Relaxed structures from a DFT study of interstitial H near the interface of Si3N4 on Si(111)

They can include metastable forms and reference structures, such as a clean host or a free molecule. Learned potentials proposed many of the starting structures, and made any amorphous part.

A periodic cell (H26N83Si172, charge -1), relaxed in r2SCAN:
281
Lattice="11.5491 0 0 0 13.3358 0 -0.9832 0.6514 26.3475" pbc="T T T"
Si 7.442 6.521 0.435
Si 1.618 3.396 0.545
Si 11.154 6.697 0.46
Si 3.626 6.982 0.509
Si 5.285 3.645 0.714
Si 1.754 10.221 0.661
Si 5.67 10.223 0.698
Si 3.516 0.203 0.8
Si 11.21 0.326 0.79
Si 9.295 10.259 0.925
Si 9.339 3.412 1.026
Si 7.488 0.214 1.167
Si 1.666 5.718 1.161
Si 11.295 9.022 1.248
Si 7.459 8.87 1.379
Si 3.662 9.134 1.445
Si 5.443 5.812 1.51
Si 1.579 12.427 1.518
Si 3.507 2.405 1.593
Si 7.254 2.506 1.627
Si 9.331 5.693 1.597
Si 5.477 12.416 1.558
Si 11.316 2.435 1.756
Si 9.418 12.431 1.828
Si 1.682 5.719 3.653
Si 11.321 9.038 3.711
Si 7.444 9.003 3.786
Si 3.63 9.079 3.806
Si 3.568 2.415 3.932
Si 9.356 5.741 3.932
Si 5.513 5.782 3.877
Si 1.632 12.424 3.881
Si 5.49 12.428 3.896
Si 7.386 2.443 3.96
Si 11.303 2.407 4.055
Si 9.421 12.407 4.102
Si 1.689 7.928 4.532
Si 3.572 4.65 4.635
Si 9.396 7.976 4.622
Si 3.572 11.295 4.611
Si 7.418 11.263 4.615
Si 5.489 1.305 4.728
Si 7.417 4.655 4.712
Si 11.325 4.661 4.654
Si 5.518 7.982 4.673
Si 11.334 11.229 4.692
Si 1.675 1.285 4.761
Si 9.328 1.322 4.764
Si 1.695 7.927 6.928
Si 3.59 11.298 6.949
Si -0.25 4.631 7.018
Si 3.592 4.623 7.023
Si 5.511 7.975 7.024
Si 9.379 7.96 6.985
Si -0.231 11.287 7.028
Si 7.409 11.292 6.984
Si 1.681 1.292 7.103
Si 5.515 1.303 7.074
Si 9.337 1.294 7.106
Si 7.443 4.635 7.053
Si 1.695 10.161 7.715
Si 9.353 10.194 7.713
Si -0.234 6.846 7.761
Si 3.604 6.828 7.808
Si 7.431 6.859 7.786
Si 5.487 10.204 7.794
Si 3.61 13.485 7.813
Si 1.657 3.533 7.857
Si 5.533 3.53 7.867
Si 9.362 3.512 7.857
Si -0.261 13.527 7.853
Si 7.406 13.5 7.883
Si 1.697 10.192 10.034
Si 9.352 10.192 10.031
Si -0.227 6.828 10.107
Si 7.412 6.838 10.13
Si 5.479 10.205 10.149
Si 3.631 13.473 10.145
Si 1.649 3.532 10.233
Si 9.352 3.478 10.229
Si 3.63 6.796 10.178
Si -0.253 13.558 10.223
Si 5.572 3.522 10.254
Si 7.401 13.489 10.276
Si -0.245 9.093 10.697
Si 3.613 2.37 10.84
Si 9.353 5.737 10.842
Si 3.554 9.033 10.847
Si 7.428 9.083 10.797
Si 1.693 12.4 10.89
Si 9.376 12.372 10.899
Si 1.688 5.767 11.022
Si -0.275 2.45 11.128
Si 5.554 5.733 11.121
Si 5.47 12.366 11.126
Si 7.451 2.358 11.168
Si -0.278 9.089 12.976
Si 3.613 2.355 13.135
Si 9.347 5.792 13.149
Si 7.358 9.098 13.1
Si 3.458 9.052 13.162
Si 9.389 12.34 13.223
Si 1.667 12.45 13.229
Si 1.785 5.815 13.411
Si 7.482 2.311 13.645
Si -0.292 2.582 13.565
Si 5.606 5.736 13.574
Si 5.397 12.315 13.567
Si 9.323 8.049 13.743
Si -0.195 11.243 13.915
Si 1.673 1.367 14.04
Si 5.423 8.094 13.997
Si 7.449 11.241 14.018
Si 3.651 4.479 14.104
Si 1.507 8.073 14.088
Si -0.259 5.059 14.182
Si 3.377 11.12 14.202
Si 9.548 1.064 14.305
Si 5.335 1.215 14.331
Si 7.658 4.655 14.36
N 9.582 8.22 15.447
H 7.635 11.006 15.482
N 5.401 8.717 15.611
N 0.163 11.222 15.649
N 1.98 1.436 15.745
N 3.557 3.864 15.701
H 7.181 2.106 15.792
N -0.562 5.899 15.774
N 0.98 8.454 15.786
H 9.229 9.082 15.85
N 2.993 10.44 15.834
N 9.86 13.587 15.861
N 8.152 4.773 16.047
N 4.816 1.232 16.059
Si -0.534 7.678 16.233
H 6.168 8.388 16.195
Si 3.371 2.223 16.321
H 1.547 0.772 16.395
Si 1.321 10.103 16.387
Si 9.776 5 16.646
Si 4.304 9.559 16.635
H -0.212 3.177 16.667
Si -0.573 12.394 16.674
N 7.231 2.202 16.806
N 10.368 3.39 16.875
Si 8.783 13.362 17.208
Si 7.176 3.894 17.271
Si 4.086 4.36 17.29
N 7.066 12.993 17.271
Si 5.984 1.134 17.365
N 5.699 4.564 17.489
H 3.203 7.618 17.508
H 7.995 7.627 17.455
H 3.461 12.398 17.577
N 5.221 10.578 17.663
N 9.677 11.896 17.658
N 0.655 13.06 17.736
H 2.078 5.403 17.756
N 10.586 8.319 17.828
N 3.666 8.481 17.781
N 3.316 2.833 17.899
Si 6.625 11.489 18.038
N 3.034 5.48 18.086
N 0.988 10.38 18.102
H 0.301 0.55 18.215
N 9.658 5.816 18.161
Si 9.739 2.702 18.304
Si 9.178 7.424 18.29
N 9.447 1.028 18.442
N 7.857 10.332 18.503
N 3.201 12.149 18.526
N 8.254 3.584 18.648
H 10.424 5.6 18.794
Si 1.528 11.96 18.775
N 5.211 1.422 18.998
Si 0.043 9.164 18.996
Si 9.275 11.16 19.121
H 0.267 3.454 19.202
Si 4.447 11.15 19.155
Si 4.393 8.349 19.317
N 6.094 8.103 19.364
H 7.408 1.055 19.549
Si 3.821 2.519 19.467
N -0.504 2.85 19.459
N 5.894 12.046 19.489
Si 7.315 9.244 19.653
Si 3.212 5.473 19.805
N 8.449 7.781 19.92
N 0.84 8.066 19.893
Si 8.766 0.626 19.953
H 1.754 1.561 19.968
N 10.366 10.11 20.004
Si 7.897 4.163 20.182
N 3.741 7.07 20.177
N 4.066 9.822 20.226
Si 5.686 13.592 20.156
N 4.219 4.074 20.269
N 6.703 5.387 20.303
N 8.619 12.287 20.288
Si 6.83 7.003 20.442
N 2.472 2.039 20.507
H 1.487 9.877 20.497
N 1.478 12.336 20.497
N 1.762 5.761 20.704
Si 2.111 7.498 20.737
H 9.115 7.873 20.693
Si 10.457 3.09 21.027
N 9.389 4.467 20.967
N 9.265 1.753 21.188
Si 5.616 4.363 21.235
N 7.138 9.933 21.18
N 6.891 3.209 21.25
N 4.437 13.11 21.25
Si 1.326 10.896 21.485
N 6.694 0.604 21.574
Si 2.842 12.715 21.596
Si 7.714 11.535 21.685
Si 10.222 10.059 21.762
N 0.437 3.769 21.915
Si 7.705 1.925 21.994
Si 0.792 5.454 22.017
Si 3.633 9.71 21.963
N 6.523 7.347 22.115
Si 2.005 2.095 22.232
N 2.566 8.335 22.255
N 2.798 11.143 22.353
Si 9.48 5.01 22.55
Si 6.501 8.974 22.487
N -0.74 6.118 22.584
N 0.114 10.498 22.557
N 9.08 11.1 22.568
Si 5.53 13.182 22.573
N 9.627 8.646 22.738
N 2.457 13.812 22.768
N 5.25 4.977 22.862
N 4.973 9.544 23.005
N 6.489 11.87 22.995
H 2.697 5.591 23.211
N 0.548 1.83 23.294
N 3.29 2.8 23.301
N 8.101 5.532 23.311
N 1.751 5.923 23.395
Si 6.495 6.127 23.368
N 9.942 3.605 23.477
Si 0.062 3.434 23.6
Si 10.518 7.445 23.644
N 7.828 1.901 23.698
Si 1.964 7.627 23.731
Si 8.848 9.854 23.745
N 4.984 0.643 23.996
Si 3.314 1.166 24.029
Si 4.408 3.912 24.013
N 7.212 9.499 24.027
Si 5.867 10.63 24.024
N 0.41 8.242 24.165
Si 0.126 9.967 24.2
Si 6.361 1.571 24.578
Si 9.111 2.66 24.643
N 5.609 3.031 24.9
H 3.905 8.162 24.917
N 10.086 10.14 24.904
H 1.912 11.317 24.935
Si 0.59 1.651 24.98
Si 8.37 5.707 25.001
N 6.752 6.459 25.143
N 9.699 6.87 25.136
N 2.98 7.793 25.12
N 0.637 3.446 25.243
H 6.293 3.708 25.237
H 4.897 12.245 25.184
H 3.342 5.599 25.335
N 1.054 10.895 25.272
H 10.014 11.085 25.264
N 2.204 0.987 25.416
N 10.324 1.456 25.418
N 3.906 4.762 25.406
N 5.023 11.246 25.358
N 8.522 4.046 25.626
H 7.654 13.357 25.617
H 8.097 11.309 25.843
N 7.07 0.804 25.886

A periodic cell (H26N83Si172, charge -1), relaxed in r2SCAN:
281
Lattice="11.5491 0 0 0 13.3358 0 -0.9832 0.6514 26.3475" pbc="T T T"
Si 7.43 6.508 0.447
Si 11.139 6.696 0.445
Si 1.627 3.392 0.499
Si 3.608 6.926 0.554
Si 1.786 10.192 0.634
Si 11.251 0.318 0.746
Si 5.278 3.601 0.705
Si 5.67 10.205 0.725
Si 3.512 0.191 0.782
Si 9.31 10.246 0.921
Si 9.35 3.403 1.03
Si 7.522 0.201 1.178
Si 1.638 5.695 1.175
Si 11.312 9.014 1.232
Si 7.468 8.858 1.388
Si 5.44 5.767 1.518
Si 3.671 9.099 1.455
Si 1.593 12.398 1.501
Si 5.489 12.413 1.546
Si 3.493 2.387 1.587
Si 7.261 2.492 1.629
Si 9.326 5.684 1.599
Si 11.333 2.419 1.732
Si 9.457 12.418 1.821
Si 1.669 5.696 3.664
Si 11.324 9.02 3.705
Si 7.449 8.985 3.792
Si 3.631 9.056 3.815
Si 3.562 2.394 3.927
Si 9.354 5.726 3.935
Si 5.512 5.753 3.884
Si 1.638 12.397 3.871
Si 5.495 12.417 3.888
Si 7.389 2.429 3.961
Si 11.311 2.386 4.038
Si 9.435 12.39 4.098
Si 1.686 7.909 4.537
Si 3.565 4.627 4.636
Si 9.4 7.959 4.627
Si 3.58 11.275 4.614
Si 7.425 11.25 4.609
Si 5.488 1.292 4.723
Si 7.418 4.637 4.722
Si 11.317 4.635 4.659
Si 5.521 7.958 4.677
Si 11.341 11.207 4.695
Si 1.674 1.259 4.756
Si 9.334 1.307 4.76
Si 1.69 7.908 6.934
Si -0.256 4.61 7.024
Si 3.586 4.604 7.024
Si 9.378 7.942 6.991
Si 5.512 7.955 7.032
Si -0.229 11.267 7.033
Si 3.595 11.275 6.959
Si 7.412 11.276 6.982
Si 1.68 1.271 7.099
Si 5.512 1.29 7.069
Si 9.338 1.283 7.106
Si 7.44 4.621 7.065
Si 1.694 10.14 7.727
Si 9.352 10.174 7.719
Si -0.238 6.825 7.768
Si 3.6 6.809 7.81
Si 7.432 6.844 7.804
Si 5.497 10.183 7.809
Si 3.611 13.468 7.81
Si 1.653 3.511 7.858
Si 5.527 3.515 7.872
Si 9.357 3.5 7.874
Si -0.262 13.511 7.85
Si 7.404 13.488 7.876
Si 1.693 10.17 10.049
Si 9.349 10.172 10.039
Si -0.236 6.809 10.116
Si 3.631 13.458 10.142
Si 1.642 3.512 10.235
Si 3.622 6.778 10.18
Si 7.409 6.824 10.153
Si 5.493 10.182 10.172
Si -0.256 13.543 10.219
Si 5.562 3.509 10.26
Si 9.343 3.472 10.251
Si 7.395 13.479 10.268
Si -0.254 9.069 10.718
Si 3.605 2.353 10.848
Si 7.443 9.06 10.848
Si 9.349 5.733 10.884
Si 3.558 9.014 10.852
Si 1.693 12.386 10.882
Si 9.368 12.36 10.883
Si 1.679 5.747 11.025
Si -0.283 2.434 11.13
Si 5.54 5.72 11.131
Si 5.469 12.354 11.128
Si 7.439 2.345 11.174
Si -0.282 9.07 13.002
Si 3.593 2.338 13.145
Si 9.341 5.8 13.203
Si 3.472 9.03 13.165
Si 7.394 9.078 13.165
Si 9.374 12.34 13.2
Si 1.672 12.437 13.216
Si 1.766 5.795 13.416
Si 7.454 2.302 13.649
Si -0.308 2.56 13.566
Si 5.577 5.731 13.586
Si 5.396 12.307 13.569
Si 9.358 8.044 13.883
Si -0.206 11.245 13.874
Si 1.652 1.346 14.044
Si 5.434 8.096 14.03
Si 7.449 11.243 14.03
Si 3.626 4.46 14.118
Si 1.519 8.053 14.085
Si -0.266 5.028 14.212
Si 3.383 11.103 14.188
Si 9.511 1.061 14.292
Si 5.305 1.201 14.352
Si 7.618 4.652 14.355
H 7.647 11.05 15.497
N 9.671 8.223 15.598
N 5.416 8.753 15.632
N 0.139 11.216 15.607
N 1.943 1.414 15.749
N 3.504 3.844 15.713
H 7.08 2.13 15.791
N -0.56 5.867 15.824
N 1.022 8.422 15.799
N 2.991 10.425 15.816
N 9.798 13.565 15.837
N 8.071 4.807 16.05
H 9.347 9.108 15.981
N 4.777 1.22 16.077
H 6.209 8.47 16.204
Si 3.327 2.198 16.335
Si -0.436 7.612 16.328
Si 1.311 10.101 16.328
H 1.495 0.757 16.402
H -0.32 3.168 16.644
Si 9.702 5.003 16.641
Si -0.617 12.381 16.637
Si 4.304 9.569 16.668
N 7.153 2.228 16.803
N 10.249 3.372 16.808
Si 8.732 13.329 17.195
Si 7.088 3.918 17.271
Si 4.007 4.35 17.303
H 3.357 12.166 17.326
N 7.012 12.991 17.313
Si 5.94 1.133 17.394
N 5.613 4.591 17.515
H 3.246 7.575 17.477
H 8.201 7.836 17.55
N 9.635 11.866 17.619
H 1.966 5.374 17.692
N 5.18 10.564 17.735
N 0.587 13.074 17.697
N 3.674 8.444 17.782
N 3.256 2.819 17.917
N 0.95 10.409 18.007
N 2.906 5.47 18.059
N 10.844 8.136 18.057
Si 6.549 11.495 18.117
H 0.201 0.54 18.192
N 9.579 5.785 18.173
Si 9.634 2.696 18.25
N 3.164 12.134 18.319
N 9.399 1.022 18.409
Si 9.284 7.413 18.427
N 7.811 10.343 18.54
N 8.164 3.583 18.644
Si 1.521 11.971 18.684
H 10.117 5.354 18.916
N 5.19 1.447 19.042
Si 0.085 9.34 19.047
H 0.153 3.544 19.067
Si 9.227 11.183 19.105
Si 4.33 11.192 19.245
Si 4.458 8.303 19.296
N -0.586 2.921 19.368
N 6.156 8.045 19.353
Si 3.77 2.497 19.48
H 7.379 1.085 19.554
N 5.835 12.068 19.567
Si 7.32 9.237 19.697
Si 3.061 5.532 19.769
Si 8.743 0.647 19.938
H 1.579 1.836 19.938
N 8.491 7.757 20.017
N 10.325 10.144 19.992
Si 7.785 4.122 20.19
N 3.712 7.059 20.155
Si 5.689 13.624 20.223
N 4.062 4.111 20.291
N 6.616 5.363 20.328
N 4.155 9.684 20.261
N 8.616 12.312 20.255
N 1.187 9.023 20.353
H 3.64 11.792 20.392
N 1.427 12.042 20.413
N 2.419 1.932 20.505
N 1.499 6.112 20.522
Si 6.853 6.972 20.475
Si 2.204 7.694 20.807
H 9.099 7.873 20.836
Si 10.417 3.17 20.95
N 9.273 4.484 20.951
N 9.257 1.806 21.148
N 6.771 3.148 21.247
Si 5.508 4.357 21.242
N 7.179 9.947 21.219
Si 1.363 10.576 21.347
N 4.458 13.412 21.405
Si 2.924 12.54 21.517
N 6.846 13.826 21.624
Si 7.67 11.639 21.688
N 0.308 3.932 21.767
Si 10.188 10.165 21.769
Si 0.625 5.595 21.881
Si 7.717 1.931 22.001
Si 3.763 9.603 22.001
N 6.554 7.342 22.142
Si 2.118 1.878 22.225
N 2.786 10.947 22.28
N 2.707 8.229 22.374
Si 9.437 5.03 22.532
N 10.67 6.25 22.482
Si 6.595 8.973 22.542
N 0.138 10.49 22.497
N 9.066 11.225 22.579
Si 5.574 13.23 22.653
N 9.592 8.754 22.752
N 2.454 13.603 22.806
N 5.191 4.971 22.873
N 6.432 11.843 23.023
H 2.537 5.454 23.135
N 5.048 9.474 23.083
N 0.643 1.937 23.193
N 3.369 2.664 23.261
N 8.05 5.476 23.327
N 1.62 5.872 23.296
Si 6.46 6.105 23.38
Si 0.147 3.547 23.486
N 10.002 3.674 23.48
Si 10.457 7.517 23.622
N 7.875 1.945 23.702
Si 1.94 7.547 23.763
Si 8.87 9.979 23.774
Si 3.346 1.046 24.04
Si 4.402 3.845 24.01
N 5.044 0.623 24.118
N 0.4 8.24 24.121
N 7.268 9.538 24.088
Si 0.176 9.985 24.147
Si 5.877 10.611 24.073
Si 6.421 1.604 24.619
Si 9.175 2.707 24.629
Si 0.633 1.72 24.901
N 5.659 3.06 24.906
H 3.881 7.951 24.935
N 10.156 10.228 24.884
H 2.013 11.239 24.935
Si 8.358 5.706 24.999
N 9.674 6.892 25.113
N 0.685 3.49 25.174
H 6.331 3.767 25.199
N 6.731 6.445 25.154
N 2.936 7.649 25.161
N 1.132 10.85 25.25
H 4.944 12.24 25.23
H 3.268 5.504 25.327
H 10.13 11.164 25.272
N 2.196 0.989 25.397
N 10.395 1.486 25.375
N 3.847 4.676 25.395
N 5.005 11.231 25.385
N 8.555 4.059 25.635
H 7.733 13.396 25.628
H 8.114 11.306 25.842
N 7.169 0.852 25.913

A periodic cell (H26N83Si172, charge -1), relaxed in r2SCAN:
281
Lattice="11.5491 0 0 0 13.3358 0 -0.9832 0.6514 26.3475" pbc="T T T"
Si 1.596 3.401 0.513
Si 7.408 6.525 0.47
Si 11.13 6.706 0.492
Si 3.599 6.941 0.594
Si 11.213 0.326 0.75
Si 5.262 3.616 0.728
Si 1.773 10.199 0.689
Si 5.672 10.216 0.735
Si 3.486 0.202 0.792
Si 9.333 3.394 1.004
Si 9.307 10.252 0.952
Si 7.479 0.197 1.168
Si 1.627 5.701 1.196
Si 11.306 9.012 1.304
Si 7.462 8.865 1.405
Si 5.428 5.777 1.547
Si 3.672 9.115 1.479
Si 1.566 12.413 1.513
Si 3.471 2.398 1.59
Si 7.249 2.491 1.621
Si 9.306 5.676 1.596
Si 5.458 12.417 1.566
Si 11.312 2.425 1.732
Si 9.426 12.437 1.821
Si 1.658 5.697 3.679
Si 11.311 9.024 3.745
Si 7.435 8.99 3.808
Si 3.624 9.065 3.837
Si 3.545 2.4 3.932
Si 9.342 5.72 3.939
Si 5.5 5.76 3.907
Si 1.621 12.408 3.884
Si 5.474 12.418 3.908
Si 7.374 2.431 3.959
Si 11.293 2.392 4.041
Si 9.414 12.401 4.101
Si 1.683 7.908 4.542
Si 3.559 4.631 4.639
Si 9.388 7.955 4.626
Si 3.564 11.279 4.623
Si 7.415 11.252 4.608
Si 5.476 1.295 4.719
Si 7.409 4.634 4.72
Si 11.309 4.637 4.658
Si 5.516 7.963 4.687
Si 11.325 11.22 4.697
Si 1.661 1.266 4.752
Si 9.321 1.314 4.757
Si 1.691 7.908 6.937
Si -0.257 4.61 7.025
Si 3.59 4.6 7.023
Si 9.375 7.94 6.991
Si 5.514 7.957 7.039
Si -0.235 11.273 7.037
Si 3.588 11.278 6.966
Si 7.413 11.279 6.984
Si 1.674 1.273 7.097
Si 5.509 1.291 7.069
Si 9.334 1.286 7.105
Si 7.441 4.619 7.063
Si 1.692 10.14 7.715
Si 9.353 10.171 7.714
Si 1.658 3.51 7.844
Si -0.235 6.827 7.754
Si 3.604 6.805 7.795
Si 7.438 6.841 7.793
Si 5.5 10.186 7.797
Si -0.264 13.512 7.839
Si 3.609 13.471 7.8
Si 5.531 3.513 7.859
Si 9.36 3.499 7.863
Si 7.406 13.488 7.865
Si 1.695 10.171 10.041
Si 9.353 10.166 10.038
Si -0.228 6.807 10.101
Si 7.424 6.821 10.142
Si 3.634 13.456 10.135
Si 1.656 3.509 10.219
Si 5.578 3.501 10.244
Si 9.352 3.468 10.241
Si 3.638 6.771 10.162
Si 5.505 10.183 10.16
Si -0.251 13.544 10.212
Si 7.407 13.478 10.259
Si -0.243 9.065 10.7
Si 3.622 2.35 10.822
Si 3.572 9.011 10.816
Si 7.45 9.053 10.837
Si 9.366 5.725 10.861
Si 1.697 12.384 10.87
Si 9.381 12.354 10.873
Si 1.695 5.742 10.988
Si -0.265 2.433 11.105
Si 5.563 5.71 11.097
Si 5.485 12.353 11.101
Si 7.456 2.34 11.156
Si -0.269 9.06 12.987
Si 3.616 2.338 13.12
Si 3.5 9.027 13.13
Si 9.372 5.79 13.18
Si 7.401 9.067 13.159
Si 9.389 12.328 13.196
Si 1.679 12.443 13.209
Si 1.794 5.776 13.376
Si -0.284 2.555 13.535
Si 5.614 5.715 13.54
Si 5.427 12.316 13.539
Si 7.481 2.297 13.63
Si 9.37 8.03 13.861
Si -0.192 11.232 13.873
Si 1.675 1.356 14.023
Si 1.549 8.029 14.027
Si 5.445 8.061 14.007
Si 7.465 11.231 14.023
Si 3.664 4.468 14.077
Si 3.419 11.117 14.126
Si -0.234 5.019 14.189
Si 9.544 1.058 14.267
Si 5.328 1.207 14.329
Si 7.655 4.643 14.329
H 7.647 11.029 15.5
N 9.686 8.213 15.59
N 1.953 1.457 15.744
N 3.543 3.882 15.694
N 5.365 8.624 15.66
N 0.146 11.192 15.656
H 7.127 2.14 15.795
N -0.523 5.868 15.826
N 1.057 8.409 15.783
N 3.025 10.451 15.796
H 9.383 9.114 15.95
N 9.866 13.589 15.856
N 8.114 4.799 16.039
N 4.78 1.233 16.075
Si 1.36 10.083 16.208
Si 3.343 2.248 16.31
Si -0.417 7.602 16.285
H 6.11 8.263 16.253
H 1.52 0.8 16.389
Si 9.739 5.002 16.636
Si 4.322 9.574 16.619
Si -0.603 12.396 16.633
H -0.282 3.159 16.662
N 7.177 2.241 16.81
N 10.306 3.39 16.882
Si 8.772 13.383 17.192
Si 7.125 3.937 17.26
Si 4.043 4.398 17.274
N 7.057 13.018 17.261
Si 5.947 1.16 17.367
N 5.649 4.609 17.519
H 3.216 7.673 17.528
H 8.164 7.861 17.52
H 3.541 12.444 17.567
H 2.018 5.446 17.657
N 5.231 10.577 17.675
N 9.673 11.908 17.662
N 3.602 8.57 17.829
N 0.623 12.999 17.758
N 3.256 2.883 17.896
N 2.955 5.546 18.036
N 10.821 8.181 18.038
Si 6.63 11.511 18.02
N 1.191 10.286 18.055
N 9.589 5.813 18.159
Si 9.668 2.721 18.308
H 2.055 9.748 18.307
H 0.21 13.778 18.275
N 9.409 1.04 18.443
Si 9.255 7.43 18.382
N 7.857 10.359 18.53
N 3.249 12.17 18.501
N 8.187 3.61 18.651
Si 1.599 11.995 18.742
H 10.069 5.383 18.941
N 5.136 1.439 19.018
Si 0.032 9.286 19.099
Si 9.237 11.227 19.136
H 0.144 3.541 19.204
Si 4.489 11.173 19.186
Si 4.439 8.393 19.321
N 6.126 8.12 19.366
H 7.34 1.068 19.533
Si 3.76 2.556 19.454
N -0.586 2.892 19.472
N 5.913 12.079 19.474
Si 3.082 5.577 19.749
Si 7.344 9.26 19.683
Si 8.699 0.674 19.949
H 1.599 1.865 19.915
N 8.475 7.783 19.987
N 10.352 10.174 20.009
Si 7.794 4.181 20.181
N 3.711 7.131 20.156
Si 5.601 13.595 20.169
N 4.065 4.165 20.275
N 6.606 5.418 20.288
N 4.126 9.835 20.268
N 8.602 12.333 20.315
N 1.186 8.998 20.363
N 2.432 1.969 20.492
N 1.525 6.11 20.543
Si 6.826 7.016 20.476
N 1.52 11.971 20.451
H 9.084 7.878 20.808
N 9.285 4.535 20.944
Si 2.21 7.678 20.856
Si 10.372 3.161 21.049
N 9.167 1.815 21.165
N 6.773 3.242 21.239
Si 5.506 4.418 21.234
N 7.201 9.944 21.216
N 4.383 12.954 21.256
Si 1.368 10.498 21.397
N 6.58 0.653 21.569
Si 2.784 12.53 21.636
Si 7.738 11.56 21.721
N 0.355 3.919 21.805
Si 10.212 10.118 21.809
Si 0.67 5.58 21.927
Si 7.61 1.965 21.987
N 6.529 7.365 22.142
Si 3.774 9.66 22.052
Si 2.064 1.973 22.214
N 2.749 10.95 22.346
N 2.731 8.277 22.385
Si 9.422 5.054 22.536
N -0.837 6.218 22.535
N 0.152 10.457 22.528
Si 6.608 8.984 22.556
N 9.118 11.184 22.607
Si 5.492 13.148 22.578
N 9.611 8.714 22.76
N 2.431 13.689 22.773
N 5.18 5.005 22.869
N 6.529 11.898 23.012
H 2.618 5.505 23.125
N 5.085 9.561 23.071
N 0.589 1.915 23.197
N 3.326 2.709 23.247
N 8.055 5.528 23.333
N 1.698 5.911 23.294
N 9.945 3.605 23.381
Si 6.454 6.124 23.404
Si 0.097 3.522 23.506
N 7.811 1.903 23.677
Si 10.483 7.49 23.668
Si 1.98 7.565 23.8
Si 8.906 9.938 23.808
Si 3.293 1.093 24.043
Si 4.382 3.869 24.011
N 4.959 13.928 24.004
N 0.429 8.231 24.129
N 7.29 9.544 24.085
Si 5.944 10.666 24.09
Si 0.2 9.967 24.202
Si 6.354 1.54 24.574
Si 9.122 2.676 24.597
Si 0.576 1.709 24.914
N 5.603 3.004 24.86
N 10.176 10.182 24.905
Si 8.348 5.724 25.028
H 3.918 7.963 24.999
H 2.047 11.191 25.013
N 9.677 6.901 25.136
N 0.622 3.495 25.169
H 6.274 3.677 25.229
N 6.718 6.469 25.155
N 2.961 7.685 25.19
H 4.959 12.269 25.245
H 3.307 5.544 25.338
N 1.132 10.856 25.288
N 2.159 1.004 25.39
N 10.34 1.473 25.354
N 3.858 4.697 25.4
H 10.129 11.081 25.367
N 5.042 11.261 25.382
N 8.543 4.047 25.593
H 7.669 13.344 25.622
N 7.05 0.768 25.873
H 8.135 11.282 25.852
